Relaxed surfaces of Ti2VMo2 (R-3m)

Miller indices refer to the conventional cell with roughly a = 4.4 Å, c = 13.7 Å. A slab's termination, or an adsorbate's site, needn't be the most stable one. Unless it was free, the lattice is the bulk crystal's, which may come from another functional.

A (11-20) slab (8 Mo, 8 Ti and 4 V atoms), relaxed in RPBE:
20
Lattice="5.2605 0 0 1.4593 6.7483 0 0 0 21.4076" pbc="T T F"
Ti 2.5 1.465 7.354
Ti 4.22 5.283 7.354
Mo 4.875 2.73 7.478
Mo 1.845 4.018 7.478
V 0 0 7.655
Mo 3.795 0.664 9.565
Ti 0.917 2.004 9.591
V 3.36 3.374 9.561
Ti 5.803 4.744 9.591
Mo 2.925 6.084 9.565
V 0 0 11.846
Ti 2.443 1.37 11.817
Mo 4.825 2.71 11.842
Mo 1.895 4.038 11.842
Ti 4.277 5.378 11.817
V 3.36 3.374 13.753
Mo 3.745 0.644 13.93
Mo 2.974 6.104 13.93
Ti 0.86 1.909 14.053
Ti 5.86 4.84 14.053

A (11-20) slab with O added as an adsorbate (8 Mo, 1 O, 8 Ti and 4 V atoms), relaxed in RPBE with the first 10 atoms held:
21
Lattice="5.2605 0 0 1.4593 6.7483 0 0 0 21.4076" pbc="T T F"
Ti 2.5 1.465 6.104
Ti 4.22 5.283 6.104
Mo 4.875 2.73 6.228
Mo 1.845 4.018 6.228
V 0 0 6.405
Mo 3.795 0.664 8.315
Ti 0.917 2.004 8.341
V 3.36 3.374 8.311
Ti 5.803 4.744 8.341
Mo 2.925 6.084 8.315
V 5.255 0.006 10.616
Ti 2.442 1.374 10.577
Mo 4.837 2.714 10.62
Mo 1.886 4.028 10.575
Ti 4.276 5.357 10.569
V 3.218 3.366 12.612
Mo 2.995 6.082 12.649
Mo 3.692 0.619 12.651
Ti 0.84 1.84 12.922
Ti 5.888 4.727 12.886
O 1.615 3.378 13.825

A (11-20) slab with O added as an adsorbate (8 Mo, 1 O, 8 Ti and 4 V atoms), relaxed in RPBE with the first 10 atoms held:
21
Lattice="5.2605 0 0 1.4593 6.7483 0 0 0 21.4076" pbc="T T F"
Ti 2.5 1.465 6.104
Ti 4.22 5.283 6.104
Mo 4.875 2.73 6.228
Mo 1.845 4.018 6.228
V 0 0 6.405
Mo 3.795 0.664 8.315
Ti 0.917 2.004 8.341
V 3.36 3.374 8.311
Ti 5.803 4.744 8.341
Mo 2.925 6.084 8.315
V 5.256 0.001 10.587
Ti 2.492 1.37 10.55
Mo 4.83 2.731 10.587
Mo 1.878 4.04 10.606
Ti 4.278 5.372 10.584
V 3.373 3.482 12.628
Mo 2.913 6.087 12.623
Mo 3.702 0.715 12.754
Ti 0.974 1.977 12.826
Ti 5.836 4.871 12.844
O 2.604 2.211 13.829
